Relaxed structures from a DFT study of trifluoroacetylacetone (enol) adsorbed on bare anatase TiO2(101)

They can include metastable forms and reference structures, such as a clean host or a free molecule. Learned potentials proposed many of the starting structures, and made any amorphous part.

A slab (C5F3H5O98Ti48), relaxed in r2SCAN+rVV10 with the first 36 atoms held:
159
Lattice="11.3252 0 0 0 10.2475 0 0 0 34" pbc="T T F"
O 3.773 1.525 5
O 7.548 1.525 5
O 11.323 1.525 5
O 1.885 6.649 5
O 5.661 6.649 5
O 9.436 6.649 5
O 1.886 3.627 5.66
O 5.661 3.627 5.66
O 9.436 3.627 5.66
O 3.773 8.751 5.66
O 7.548 8.751 5.66
O 11.323 8.751 5.66
Ti 3.774 3.12 5.878
Ti 7.549 3.12 5.878
Ti 11.324 3.12 5.878
Ti 1.886 8.243 5.878
Ti 5.661 8.243 5.878
Ti 9.436 8.243 5.878
Ti 3.773 0.345 6.408
Ti 7.548 0.345 6.408
Ti 11.323 0.345 6.408
O 3.773 5.083 6.402
O 7.548 5.083 6.402
O 11.323 5.083 6.402
Ti 1.885 5.469 6.408
Ti 5.66 5.469 6.408
Ti 9.435 5.469 6.408
O 1.886 10.207 6.402
O 5.661 10.207 6.402
O 9.436 10.207 6.402
O 3.773 2.171 7.378
O 7.549 2.171 7.378
O 11.324 2.171 7.378
O 1.886 7.295 7.378
O 5.661 7.295 7.378
O 9.436 7.295 7.378
O 1.886 5.043 8.45
O 5.661 5.042 8.447
O 9.436 5.043 8.449
O 3.772 10.162 8.452
O 7.55 10.162 8.452
O 11.324 10.158 8.461
Ti 3.773 1.669 9.322
Ti 7.549 1.669 9.321
Ti 11.324 1.654 9.32
Ti 1.885 6.795 9.32
Ti 5.661 6.796 9.32
Ti 9.438 6.796 9.319
O 1.885 2.066 9.372
O 5.661 2.068 9.368
O 9.437 2.066 9.372
O 3.773 7.196 9.37
O 7.549 7.195 9.37
O 11.324 7.194 9.373
O 3.773 3.565 9.936
O 7.549 3.565 9.936
O 11.324 3.564 9.934
O 5.661 8.689 9.949
Ti 1.882 3.948 9.986
Ti 5.661 3.95 9.983
Ti 9.44 3.947 9.984
O 1.886 8.687 9.953
O 9.437 8.687 9.952
Ti -0.001 9.069 10.02
Ti 3.773 9.077 9.992
Ti 7.55 9.076 9.993
O 3.775 0.61 10.844
O 7.547 0.609 10.845
O 1.882 5.735 10.844
O 5.662 5.732 10.839
O 9.442 5.735 10.843
O 11.323 0.603 10.852
O 1.883 3.53 11.95
O 9.439 3.53 11.947
O 5.66 3.53 11.951
O -0.001 8.639 11.994
O 3.768 8.655 11.964
O 7.556 8.652 11.965
Ti 3.773 0.19 12.817
Ti 7.547 0.188 12.816
Ti 11.324 0.161 12.82
Ti 1.885 5.32 12.802
Ti 5.663 5.316 12.803
Ti 9.44 5.322 12.799
O 1.884 0.569 12.86
O 5.661 0.571 12.861
O 9.438 0.567 12.861
O 0 5.701 12.878
O 3.774 5.707 12.853
O 7.551 5.705 12.854
O 3.774 2.07 13.426
O 7.548 2.069 13.422
O 11.323 2.069 13.425
O 5.663 7.197 13.424
Ti 1.88 2.463 13.467
Ti 5.661 2.472 13.473
Ti 9.442 2.462 13.463
O 1.887 7.186 13.467
O 9.438 7.186 13.467
Ti 3.775 7.595 13.484
Ti 7.549 7.595 13.489
Ti 0 7.579 13.569
O 1.897 4.221 14.335
O 5.664 4.225 14.339
O 9.429 4.219 14.333
O 0 9.354 14.377
O 3.769 9.356 14.358
O 7.549 9.353 14.358
O 1.883 1.976 15.415
O 5.663 1.975 15.425
O 9.432 1.975 15.412
O 3.812 7.115 15.424
O 7.522 7.11 15.434
O 11.323 7.104 15.511
Ti 1.884 3.834 16.348
Ti 9.443 3.836 16.338
O 0 4.223 16.345
Ti 5.667 3.8 16.383
O 3.785 4.2 16.358
O 7.544 4.201 16.362
Ti 3.767 8.938 16.401
Ti 7.552 8.938 16.401
Ti 11.322 8.914 16.412
O 1.885 9.325 16.414
O 5.66 9.324 16.409
O 9.436 9.332 16.405
Ti 1.878 1.049 16.924
Ti 5.661 1.031 16.927
Ti 9.443 1.046 16.919
Ti 3.792 6.148 16.906
Ti 7.536 6.156 16.928
O 1.919 5.663 17.116
O 9.412 5.656 17.129
Ti 11.309 6.137 17.096
O 3.771 0.534 17.157
O 7.552 0.538 17.157
O 11.323 0.549 17.153
O 5.664 5.637 17.176
O 5.661 2.634 17.801
O 1.887 2.664 17.781
O 9.458 2.669 17.777
O 3.76 7.745 17.807
O 7.553 7.756 17.809
O 11.313 7.799 17.863
O 0.063 5.143 19.045
H 10.888 3.248 19.227
H 2.082 6.981 19.431
O 11.182 2.54 19.844
C 0.878 5.316 19.988
C 1.452 6.663 20.267
H 0.644 7.395 20.315
F 1.837 0.853 20.641
C 0.795 2.954 20.647
C 1.285 4.213 20.802
H 2.035 6.675 21.184
C 1.329 1.787 21.462
H 2.041 4.374 21.555
F 0.347 1.214 22.171
F 2.291 2.159 22.31

A slab (C5F3H5O98Ti48), relaxed in r2SCAN+rVV10 with the first 36 atoms held:
159
Lattice="11.3252 0 0 0 10.2475 0 0 0 34" pbc="T T F"
O 3.773 1.525 5
O 7.548 1.525 5
O 11.323 1.525 5
O 1.885 6.649 5
O 5.661 6.649 5
O 9.436 6.649 5
O 1.886 3.627 5.66
O 5.661 3.627 5.66
O 9.436 3.627 5.66
O 3.773 8.751 5.66
O 7.548 8.751 5.66
O 11.323 8.751 5.66
Ti 3.774 3.12 5.878
Ti 7.549 3.12 5.878
Ti 11.324 3.12 5.878
Ti 1.886 8.243 5.878
Ti 5.661 8.243 5.878
Ti 9.436 8.243 5.878
Ti 3.773 0.345 6.408
Ti 7.548 0.345 6.408
Ti 11.323 0.345 6.408
O 3.773 5.083 6.402
O 7.548 5.083 6.402
O 11.323 5.083 6.402
Ti 1.885 5.469 6.408
Ti 5.66 5.469 6.408
Ti 9.435 5.469 6.408
O 1.886 10.207 6.402
O 5.661 10.207 6.402
O 9.436 10.207 6.402
O 3.773 2.171 7.378
O 7.549 2.171 7.378
O 11.324 2.171 7.378
O 1.886 7.295 7.378
O 5.661 7.295 7.378
O 9.436 7.295 7.378
O 1.886 5.043 8.449
O 5.661 5.042 8.448
O 9.435 5.043 8.45
O 3.772 10.162 8.452
O 7.549 10.162 8.452
O 11.323 10.158 8.461
Ti 3.773 1.669 9.321
Ti 7.549 1.669 9.322
Ti 11.323 1.654 9.32
Ti 1.884 6.796 9.319
Ti 5.661 6.796 9.32
Ti 9.437 6.795 9.32
O 1.885 2.066 9.372
O 5.661 2.068 9.368
O 9.438 2.066 9.372
O 3.773 7.195 9.37
O 7.548 7.196 9.37
O 11.323 7.194 9.373
O 3.773 3.565 9.936
O 7.549 3.565 9.936
O 11.323 3.564 9.934
O 5.661 8.689 9.95
Ti 1.882 3.947 9.984
Ti 5.661 3.95 9.983
Ti 9.44 3.948 9.986
O 1.885 8.687 9.952
O 9.436 8.687 9.953
Ti 3.772 9.076 9.993
Ti 7.549 9.077 9.992
Ti 11.323 9.069 10.02
O 3.775 0.609 10.845
O 7.547 0.61 10.844
O 1.881 5.735 10.844
O 5.66 5.732 10.839
O 9.44 5.735 10.844
O 11.324 0.603 10.852
O 1.883 3.53 11.947
O 9.439 3.53 11.95
O 5.662 3.53 11.951
O 11.323 8.639 11.994
O 3.766 8.652 11.965
O 7.554 8.655 11.964
Ti 3.775 0.188 12.816
Ti 7.549 0.19 12.817
Ti 11.323 0.161 12.82
Ti 1.883 5.322 12.799
Ti 5.659 5.317 12.803
Ti 9.438 5.32 12.802
O 1.885 0.567 12.861
O 5.661 0.571 12.861
O 9.438 0.569 12.86
O 3.771 5.705 12.854
O 7.548 5.707 12.854
O 11.323 5.701 12.878
O -0.001 2.069 13.425
O 3.774 2.069 13.422
O 7.549 2.07 13.426
O 5.659 7.197 13.424
Ti 1.88 2.462 13.462
Ti 5.661 2.472 13.473
Ti 9.443 2.463 13.467
O 1.885 7.186 13.467
O 9.435 7.186 13.467
Ti 3.773 7.595 13.489
Ti 7.547 7.595 13.484
Ti 11.322 7.579 13.57
O 1.893 4.219 14.333
O 5.659 4.225 14.339
O 9.426 4.221 14.335
O 3.773 9.353 14.358
O 7.553 9.355 14.359
O 11.322 9.354 14.377
O 1.891 1.975 15.412
O 5.659 1.975 15.425
O 9.439 1.976 15.415
O 3.8 7.11 15.434
O 7.511 7.115 15.425
O -0.001 7.104 15.511
Ti 1.88 3.836 16.338
Ti 9.438 3.834 16.348
O 11.323 4.223 16.345
Ti 5.656 3.801 16.382
O 3.778 4.202 16.361
O 7.538 4.2 16.358
Ti 0 8.914 16.412
Ti 3.771 8.938 16.401
Ti 7.555 8.938 16.401
O 1.886 9.332 16.405
O 5.662 9.324 16.409
O 9.437 9.325 16.414
Ti 1.879 1.047 16.919
Ti 5.661 1.031 16.927
Ti 9.444 1.049 16.924
Ti 7.531 6.148 16.907
Ti 3.787 6.156 16.928
O 1.91 5.656 17.129
O 9.404 5.663 17.117
Ti 0.013 6.137 17.096
O -0.001 0.55 17.153
O 3.77 0.538 17.157
O 7.551 0.534 17.157
O 5.658 5.637 17.176
O 5.661 2.634 17.801
O 1.865 2.67 17.777
O 9.435 2.664 17.781
O 7.563 7.745 17.807
O 3.769 7.756 17.808
O 0.009 7.799 17.863
O 11.262 5.143 19.045
H 0.438 3.244 19.223
H 9.24 6.98 19.44
O 0.14 2.535 19.836
C 10.446 5.313 19.988
C 9.877 6.661 20.272
H 10.686 7.391 20.314
F 9.477 0.849 20.613
C 10.524 2.947 20.637
C 10.036 4.207 20.797
H 9.299 6.672 21.193
C 9.984 1.777 21.442
H 9.278 4.365 21.548
F 10.961 1.197 22.152
F 9.019 2.146 22.288

A slab (C5F3H5O98Ti48), relaxed in r2SCAN+rVV10 with the first 36 atoms held:
159
Lattice="11.3252 0 0 0 10.2475 0 0 0 34" pbc="T T F"
O 3.773 1.525 5
O 7.548 1.525 5
O 11.323 1.525 5
O 1.885 6.649 5
O 5.661 6.649 5
O 9.436 6.649 5
O 1.886 3.627 5.66
O 5.661 3.627 5.66
O 9.436 3.627 5.66
O 3.773 8.751 5.66
O 7.548 8.751 5.66
O 11.323 8.751 5.66
Ti 3.774 3.12 5.878
Ti 7.549 3.12 5.878
Ti 11.324 3.12 5.878
Ti 1.886 8.243 5.878
Ti 5.661 8.243 5.878
Ti 9.436 8.243 5.878
Ti 3.773 0.345 6.408
Ti 7.548 0.345 6.408
Ti 11.323 0.345 6.408
O 3.773 5.083 6.402
O 7.548 5.083 6.402
O 11.323 5.083 6.402
Ti 1.885 5.469 6.408
Ti 5.66 5.469 6.408
Ti 9.435 5.469 6.408
O 1.886 10.207 6.402
O 5.661 10.207 6.402
O 9.436 10.207 6.402
O 3.773 2.171 7.378
O 7.549 2.171 7.378
O 11.324 2.171 7.378
O 1.886 7.295 7.378
O 5.661 7.295 7.378
O 9.436 7.295 7.378
O 3.772 10.166 8.447
O 7.549 10.167 8.449
O 1.885 5.039 8.453
O 5.662 5.039 8.452
O 9.435 5.035 8.467
O -0.001 10.165 8.454
Ti 3.774 1.674 9.318
Ti 7.55 1.673 9.318
Ti 11.321 1.677 9.308
Ti 1.887 6.794 9.321
Ti 5.663 6.794 9.321
Ti 9.433 6.762 9.314
O 1.883 2.071 9.372
O 5.661 2.072 9.371
O 9.438 2.069 9.378
O 3.773 7.192 9.367
O 7.55 7.189 9.371
O 11.322 7.191 9.37
O 3.772 3.566 9.948
O 11.324 3.563 9.95
O 1.884 8.687 9.94
O 5.662 8.688 9.937
O 9.437 8.69 9.935
O 7.549 3.564 9.953
Ti 1.885 3.953 9.995
Ti 5.662 3.953 9.995
Ti 3.774 9.073 9.983
Ti 7.557 9.07 9.986
Ti 11.314 9.059 9.988
Ti 9.436 3.936 10.056
O 3.773 0.611 10.837
O 7.555 0.614 10.843
O 11.314 0.613 10.846
O 1.882 5.737 10.846
O 5.659 5.735 10.843
O 9.44 5.736 10.857
O 3.769 8.659 11.95
O 7.558 8.66 11.947
O 1.877 3.537 11.964
O 5.669 3.535 11.964
O 9.44 3.526 12.001
O 11.32 8.657 11.968
Ti 3.774 0.202 12.799
Ti 7.548 0.207 12.797
Ti 11.315 0.23 12.758
Ti 1.892 5.323 12.814
Ti 5.663 5.321 12.813
Ti 9.428 5.27 12.814
O 1.88 0.592 12.852
O 5.661 0.586 12.858
O 9.438 0.584 12.892
O 3.772 5.704 12.859
O 7.551 5.701 12.859
O 11.321 5.707 12.874
O 3.775 2.083 13.412
O 1.884 7.196 13.445
O 5.66 7.202 13.414
O 9.437 7.201 13.448
O 0 2.07 13.477
O 7.546 2.072 13.461
Ti 1.888 2.477 13.488
Ti 5.661 2.481 13.492
Ti 3.775 7.606 13.474
Ti 7.559 7.597 13.467
Ti 11.309 7.571 13.48
Ti 9.431 2.44 13.66
O 0.004 9.371 14.344
O 3.759 9.362 14.334
O 7.54 9.356 14.329
O 1.88 4.241 14.353
O 5.66 4.24 14.353
O 9.432 4.252 14.38
O 1.966 2.009 15.429
O 5.633 1.999 15.44
O 3.795 7.121 15.422
O 7.527 7.119 15.414
O 9.411 2.018 15.53
O -0.001 7.149 15.479
Ti 11.281 9.1 16.227
Ti 7.522 8.971 16.34
O 5.643 9.361 16.337
Ti 1.913 3.835 16.383
Ti 5.668 3.827 16.402
Ti 9.402 3.784 16.399
O 3.777 4.215 16.395
O 7.538 4.224 16.401
O 11.321 4.247 16.396
Ti 3.76 8.946 16.378
O 1.889 9.348 16.37
O 9.42 9.356 16.359
Ti 1.909 1.056 16.925
Ti 5.634 1.053 16.944
Ti 11.301 6.099 16.912
Ti 3.783 6.18 16.925
Ti 7.547 6.197 16.927
O 0.021 0.605 16.987
O 1.897 5.686 17.104
O 9.424 5.713 17.113
O 3.773 0.53 17.198
O 7.502 0.541 17.182
O 5.659 5.671 17.16
Ti 9.375 1.013 17.286
O 1.868 2.662 17.8
O 5.655 2.659 17.813
O 3.772 7.781 17.796
O 7.502 7.814 17.772
O 9.414 2.745 17.883
O 0.004 7.844 17.873
O 9.684 0.224 18.988
F 0.091 5.663 19.234
H 9.181 8.52 19.245
C 11.025 8.004 19.282
O 9.692 7.736 19.503
H 0.032 2.255 19.574
C 10.809 0.198 19.712
C 0.191 9.304 19.836
C 0.432 6.815 19.938
F 1.753 6.922 19.871
C 11.202 1.492 20.34
H 1.107 9.3 20.41
H 0.785 1.388 20.931
H 10.39 1.843 20.981
F 0.08 6.608 21.193

A slab (C5F3H5O98Ti48), relaxed in r2SCAN+rVV10 with the first 36 atoms held:
159
Lattice="11.3252 0 0 0 10.2475 0 0 0 34" pbc="T T F"
O 3.773 1.525 5
O 7.548 1.525 5
O 11.323 1.525 5
O 1.885 6.649 5
O 5.661 6.649 5
O 9.436 6.649 5
O 1.886 3.627 5.66
O 5.661 3.627 5.66
O 9.436 3.627 5.66
O 3.773 8.751 5.66
O 7.548 8.751 5.66
O 11.323 8.751 5.66
Ti 3.774 3.12 5.878
Ti 7.549 3.12 5.878
Ti 11.324 3.12 5.878
Ti 1.886 8.243 5.878
Ti 5.661 8.243 5.878
Ti 9.436 8.243 5.878
Ti 3.773 0.345 6.408
Ti 7.548 0.345 6.408
Ti 11.323 0.345 6.408
O 3.773 5.083 6.402
O 7.548 5.083 6.402
O 11.323 5.083 6.402
Ti 1.885 5.469 6.408
Ti 5.66 5.469 6.408
Ti 9.435 5.469 6.408
O 1.886 10.207 6.402
O 5.661 10.207 6.402
O 9.436 10.207 6.402
O 3.773 2.171 7.378
O 7.549 2.171 7.378
O 11.324 2.171 7.378
O 1.886 7.295 7.378
O 5.661 7.295 7.378
O 9.436 7.295 7.378
O 1.885 5.043 8.45
O 5.66 5.043 8.449
O 9.435 5.042 8.448
O -0.001 10.162 8.452
O 3.773 10.159 8.461
O 7.546 10.162 8.452
Ti 3.773 1.655 9.32
Ti 7.548 1.669 9.321
Ti 11.323 1.67 9.322
Ti 1.886 6.796 9.32
Ti 5.659 6.796 9.319
Ti 9.435 6.797 9.32
O 1.887 2.066 9.372
O 5.659 2.066 9.371
O 9.435 2.068 9.369
O 3.772 7.195 9.373
O 7.547 7.196 9.37
O 11.323 7.196 9.37
O 3.773 3.565 9.934
O 7.547 3.565 9.936
O 11.324 3.565 9.937
O 9.435 8.689 9.949
Ti 1.889 3.948 9.986
Ti 5.656 3.947 9.985
Ti 9.435 3.95 9.984
O 1.886 8.688 9.953
O 5.659 8.688 9.953
Ti 3.772 9.069 10.02
Ti 7.547 9.076 9.994
Ti 11.323 9.077 9.993
O 7.549 0.609 10.845
O 11.322 0.61 10.844
O 1.889 5.735 10.844
O 5.655 5.735 10.844
O 9.434 5.733 10.839
O 3.773 0.604 10.852
O 5.657 3.531 11.948
O 1.888 3.531 11.95
O 9.435 3.531 11.951
O 3.772 8.64 11.995
O 0.002 8.655 11.964
O 7.54 8.653 11.965
Ti 3.772 0.162 12.82
Ti 7.549 0.189 12.816
Ti 11.323 0.191 12.817
Ti 1.886 5.321 12.802
Ti 5.656 5.323 12.799
Ti 9.433 5.318 12.804
O 1.887 0.57 12.86
O 5.658 0.568 12.861
O 9.435 0.572 12.862
O 3.771 5.702 12.878
O 7.545 5.707 12.855
O 11.322 5.708 12.853
O 3.773 2.069 13.426
O 7.548 2.07 13.422
O 11.322 2.071 13.425
O 9.433 7.198 13.427
Ti 1.891 2.464 13.468
Ti 5.654 2.463 13.463
Ti 9.435 2.473 13.474
O 1.884 7.187 13.467
O 5.658 7.187 13.467
Ti 7.547 7.596 13.49
Ti 11.321 7.596 13.485
Ti 3.771 7.58 13.569
O 1.873 4.221 14.335
O 5.667 4.221 14.333
O 9.434 4.227 14.339
O 0.003 9.357 14.358
O 3.77 9.354 14.378
O 7.547 9.354 14.358
O 1.886 1.977 15.416
O 5.665 1.977 15.412
O 9.432 1.978 15.426
O 7.572 7.111 15.435
O 11.288 7.117 15.425
O 3.772 7.103 15.513
Ti 1.886 3.835 16.348
Ti 5.654 3.839 16.338
O 3.771 4.226 16.344
Ti 9.43 3.805 16.383
O 7.551 4.206 16.36
O 11.312 4.202 16.361
Ti 0.002 8.941 16.401
Ti 3.774 8.916 16.412
Ti 7.544 8.94 16.401
O 1.886 9.326 16.418
O 5.66 9.334 16.404
O 9.435 9.329 16.405
Ti 5.654 1.048 16.918
Ti 9.435 1.035 16.928
Ti 1.893 1.05 16.925
Ti 7.56 6.159 16.931
Ti 11.307 6.155 16.91
O 1.852 5.666 17.115
O 5.682 5.656 17.137
Ti 3.786 6.136 17.095
O -0.001 0.538 17.157
O 7.544 0.54 17.157
O 3.774 0.551 17.151
O 9.432 5.639 17.178
O 9.433 2.638 17.802
O 1.89 2.665 17.782
O 5.641 2.673 17.776
O 0 7.752 17.806
O 7.545 7.76 17.809
O 3.789 7.8 17.864
O 3.681 5.114 19.051
H 4.268 3.189 19.233
H 2.342 7.264 19.484
O 3.984 2.481 19.853
C 2.811 5.217 19.949
H 1.008 6.327 20.212
C 2.087 6.497 20.208
F 2.03 0.737 20.614
C 3.016 2.864 20.638
C 2.462 4.096 20.771
H 2.346 6.841 21.214
C 2.513 1.678 21.444
H 1.675 4.22 21.499
F 3.506 1.125 22.151
F 1.539 2.017 22.293
